Relaxed structures from a DFT study of atomic N adsorbed on Si-terminated hexagonal MoSi2(10-11)

They can include metastable forms and reference structures, such as a clean host or a free molecule. Learned potentials proposed many of the starting structures, and made any amorphous part.

A slab (Mo18NSi42), relaxed in rev-vdW-DF2 with the first 27 atoms held:
61
Lattice="10.3614 0 0 -1.1248 10.3002 0 0 0 20" pbc="T T F"
Si 4.466 0.665 6
Si 9.451 2.389 6.018
Si 7.545 4.098 6
Si 2.169 5.822 6.018
Si 0.262 7.532 6
Si 5.248 9.255 6.018
Si 1.502 1.751 6.596
Si 4.58 5.184 6.596
Si 7.659 8.617 6.596
Si 7.383 1.099 7.139
Mo 5.476 2.832 7.148
Si 0.1 4.532 7.139
Mo 8.555 6.265 7.148
Si 3.179 7.965 7.139
Mo 1.273 9.699 7.148
Mo 9.818 0.487 7.717
Mo 2.536 3.92 7.717
Mo 5.614 7.354 7.717
Si 3.408 1.566 8.296
Mo 8.417 3.292 8.287
Si 6.487 4.999 8.296
Mo 1.134 6.726 8.287
Si -0.796 8.433 8.296
Mo 4.213 10.159 8.287
Si 0.491 2.657 8.839
Si 3.57 6.09 8.839
Si 6.649 9.524 8.839
Si 1.391 0.371 9.368
Si 6.357 2.101 9.435
Si 4.456 3.805 9.355
Si 9.449 5.554 9.423
Si 7.543 7.243 9.382
Si 2.166 8.962 9.433
Si 8.767 1.479 10.068
Si 1.493 4.923 10.085
Si 4.578 8.339 10.102
Mo 2.345 2.56 10.474
Si 7.364 4.267 10.527
Mo 5.437 5.965 10.496
Mo 8.492 9.428 10.483
Si 4.265 0.842 10.58
Si 0.082 7.711 10.596
Mo 9.783 3.644 11.144
Mo 6.702 0.21 11.187
Mo 2.524 7.066 11.203
Mo 5.229 3.033 11.624
Mo 8.355 6.492 11.606
Mo 1.045 9.927 11.602
Si 3.367 4.692 11.838
Si 0.305 1.291 11.874
Si 6.457 8.144 11.873
Si 0.389 5.835 12.233
Si 3.461 9.319 12.235
Si 7.667 2.495 12.351
Si 1.452 3.438 12.828
Si 9.373 8.613 12.826
Si 8.773 0.049 12.856
Si 3.159 1.721 12.856
Si 4.642 6.762 12.852
Si 6.532 5.234 12.99
N 6.492 3.482 13.251

A slab (Mo18NSi42), relaxed in rev-vdW-DF2 with the first 27 atoms held:
61
Lattice="10.3614 0 0 -1.1248 10.3002 0 0 0 20" pbc="T T F"
Si 4.466 0.665 6
Si 9.451 2.389 6.018
Si 7.545 4.098 6
Si 2.169 5.822 6.018
Si 0.262 7.532 6
Si 5.248 9.255 6.018
Si 1.502 1.751 6.596
Si 4.58 5.184 6.596
Si 7.659 8.617 6.596
Si 7.383 1.099 7.139
Mo 5.476 2.832 7.148
Si 0.1 4.532 7.139
Mo 8.555 6.265 7.148
Si 3.179 7.965 7.139
Mo 1.273 9.699 7.148
Mo 9.818 0.487 7.717
Mo 2.536 3.92 7.717
Mo 5.614 7.354 7.717
Si 3.408 1.566 8.296
Mo 8.417 3.292 8.287
Si 6.487 4.999 8.296
Mo 1.134 6.726 8.287
Si -0.796 8.433 8.296
Mo 4.213 10.159 8.287
Si 0.491 2.657 8.839
Si 3.57 6.09 8.839
Si 6.649 9.524 8.839
Si 1.389 0.374 9.366
Si 6.367 2.091 9.405
Si 4.452 3.808 9.426
Si 9.457 5.53 9.431
Si 7.544 7.232 9.38
Si 2.154 8.999 9.398
Si 8.789 1.46 10.06
Si 1.512 4.928 10.11
Si 4.551 8.358 10.098
Mo 2.346 2.557 10.488
Si 7.372 4.241 10.54
Mo 8.512 9.415 10.461
Si 4.284 0.827 10.581
Mo 5.358 5.979 10.626
Si 0.037 7.679 10.578
Mo 2.428 7.156 11.109
Mo 6.73 0.188 11.153
Mo 9.808 3.584 11.158
Mo 5.33 2.958 11.621
Mo 8.356 6.454 11.597
Mo 1.062 9.907 11.608
Si 0.319 1.248 11.842
Si 6.481 8.165 11.792
Si 7.731 2.369 12.22
Si 3.44 4.39 12.16
Si 0.402 5.807 12.23
Si 3.494 9.341 12.219
N 3.781 6.113 12.268
Si 3.18 1.697 12.825
Si 6.607 4.915 12.814
Si 9.371 8.581 12.806
Si 7.633 10.289 12.828
Si 1.395 3.47 12.898
Si 5.12 6.748 13.25

A slab (Mo18NSi42), relaxed in rev-vdW-DF2 with the first 27 atoms held:
61
Lattice="10.3614 0 0 -1.1248 10.3002 0 0 0 20" pbc="T T F"
Si 4.466 0.665 6
Si 9.451 2.389 6.018
Si 7.545 4.098 6
Si 2.169 5.822 6.018
Si 0.262 7.532 6
Si 5.248 9.255 6.018
Si 1.502 1.751 6.596
Si 4.58 5.184 6.596
Si 7.659 8.617 6.596
Si 7.383 1.099 7.139
Mo 5.476 2.832 7.148
Si 0.1 4.532 7.139
Mo 8.555 6.265 7.148
Si 3.179 7.965 7.139
Mo 1.273 9.699 7.148
Mo 9.818 0.487 7.717
Mo 2.536 3.92 7.717
Mo 5.614 7.354 7.717
Si 3.408 1.566 8.296
Mo 8.417 3.292 8.287
Si 6.487 4.999 8.296
Mo 1.134 6.726 8.287
Si -0.796 8.433 8.296
Mo 4.213 10.159 8.287
Si 0.491 2.657 8.839
Si 3.57 6.09 8.839
Si 6.649 9.524 8.839
Si 1.387 0.372 9.372
Si 6.359 2.095 9.419
Si 4.475 3.807 9.365
Si 9.454 5.545 9.425
Si 7.554 7.231 9.368
Si 2.158 8.972 9.444
Si 8.765 1.467 10.067
Si 1.493 4.93 10.088
Si 4.554 8.334 10.078
Mo 2.35 2.575 10.48
Mo 5.436 5.963 10.497
Mo 8.499 9.413 10.475
Si 4.271 0.833 10.555
Si 7.368 4.256 10.558
Si 0.095 7.707 10.603
Mo 6.695 0.158 11.2
Mo 9.787 3.613 11.164
Mo 2.503 7.056 11.245
Mo 5.278 3.025 11.597
Mo 8.356 6.481 11.619
Mo 1.059 9.957 11.598
Si 6.51 8.146 11.738
Si 0.28 1.256 11.811
Si 3.386 4.627 11.847
Si 7.682 2.382 12.218
Si 0.363 5.803 12.257
Si 3.431 9.385 12.382
Si 3.262 1.746 12.811
Si 1.423 3.402 12.846
Si -0.938 8.6 12.828
Si 7.634 10.251 12.842
Si 6.463 5.049 12.871
Si 4.557 6.49 12.967
N 3.463 7.792 13.069

A slab (Mo18NSi42), relaxed in rev-vdW-DF2 with the first 27 atoms held:
61
Lattice="10.3614 0 0 -1.1248 10.3002 0 0 0 20" pbc="T T F"
Si 4.466 0.665 6
Si 9.451 2.389 6.018
Si 7.545 4.098 6
Si 2.169 5.822 6.018
Si 0.262 7.532 6
Si 5.248 9.255 6.018
Si 1.502 1.751 6.596
Si 4.58 5.184 6.596
Si 7.659 8.617 6.596
Si 7.383 1.099 7.139
Mo 5.476 2.832 7.148
Si 0.1 4.532 7.139
Mo 8.555 6.265 7.148
Si 3.179 7.965 7.139
Mo 1.273 9.699 7.148
Mo 9.818 0.487 7.717
Mo 2.536 3.92 7.717
Mo 5.614 7.354 7.717
Si 3.408 1.566 8.296
Mo 8.417 3.292 8.287
Si 6.487 4.999 8.296
Mo 1.134 6.726 8.287
Si -0.796 8.433 8.296
Mo 4.213 10.159 8.287
Si 0.491 2.657 8.839
Si 3.57 6.09 8.839
Si 6.649 9.524 8.839
Si 1.388 0.379 9.378
Si 6.378 2.069 9.417
Si 4.463 3.784 9.373
Si 9.439 5.54 9.42
Si 7.537 7.235 9.383
Si 2.162 8.982 9.418
Si 1.452 4.914 10.013
Si 8.793 1.449 10.069
Si 4.569 8.323 10.079
Mo 2.369 2.581 10.495
Si 7.422 4.202 10.514
Mo 5.42 5.906 10.549
Mo 8.501 9.399 10.484
Si 4.297 0.859 10.56
Si 0.067 7.699 10.59
Mo 2.487 7.082 11.139
Mo 6.72 0.147 11.202
Mo 9.833 3.592 11.157
Mo 5.312 3.026 11.619
Mo 8.362 6.442 11.616
Mo 1.057 9.927 11.609
Si 3.247 4.777 11.819
Si 0.3 1.252 11.873
Si 6.472 8.075 11.871
Si 0.407 5.802 12.222
Si 3.42 9.377 12.225
Si 7.727 2.36 12.253
N 4.949 5.117 12.644
Si 3.228 1.699 12.81
Si 6.737 4.822 12.842
Si 4.453 6.935 12.766
Si 9.4 8.595 12.824
Si 1.507 3.462 12.896
Si 7.645 10.277 12.857

A slab (Mo18NSi42), relaxed in rev-vdW-DF2 with the first 27 atoms held:
61
Lattice="10.3614 0 0 -1.1248 10.3002 0 0 0 20" pbc="T T F"
Si 4.466 0.665 6
Si 9.451 2.389 6.018
Si 7.545 4.098 6
Si 2.169 5.822 6.018
Si 0.262 7.532 6
Si 5.248 9.255 6.018
Si 1.502 1.751 6.596
Si 4.58 5.184 6.596
Si 7.659 8.617 6.596
Si 7.383 1.099 7.139
Mo 5.476 2.832 7.148
Si 0.1 4.532 7.139
Mo 8.555 6.265 7.148
Si 3.179 7.965 7.139
Mo 1.273 9.699 7.148
Mo 9.818 0.487 7.717
Mo 2.536 3.92 7.717
Mo 5.614 7.354 7.717
Si 3.408 1.566 8.296
Mo 8.417 3.292 8.287
Si 6.487 4.999 8.296
Mo 1.134 6.726 8.287
Si -0.796 8.433 8.296
Mo 4.213 10.159 8.287
Si 0.491 2.657 8.839
Si 3.57 6.09 8.839
Si 6.649 9.524 8.839
Si 1.403 0.356 9.38
Si 6.367 2.124 9.416
Si 4.468 3.803 9.37
Si 9.429 5.548 9.447
Si 7.542 7.249 9.388
Si 2.168 8.966 9.441
Si 8.777 1.493 10.068
Si 1.471 4.899 10.061
Si 4.58 8.335 10.079
Mo 2.349 2.538 10.469
Mo 5.406 5.977 10.467
Mo 8.531 9.453 10.462
Si 4.289 0.805 10.635
Si 7.35 4.294 10.608
Si 0.064 7.723 10.599
Mo 6.744 0.242 11.086
Mo 9.787 3.628 11.178
Mo 2.488 7.013 11.173
Mo 5.272 3.051 11.614
Mo 1.092 9.918 11.632
Mo 8.263 6.543 11.656
Si 0.358 1.278 11.789
Si 3.347 4.647 11.771
Si 6.365 8.213 12.01
Si 7.672 2.406 12.222
Si 0.329 5.856 12.219
Si 3.553 9.108 12.27
Si 8.781 0.066 12.781
Si 3.24 1.72 12.832
Si 1.502 3.423 12.84
Si 6.239 5.196 12.847
Si 9.399 8.63 12.831
Si 4.381 6.739 12.906
N 4.981 8.399 13.215
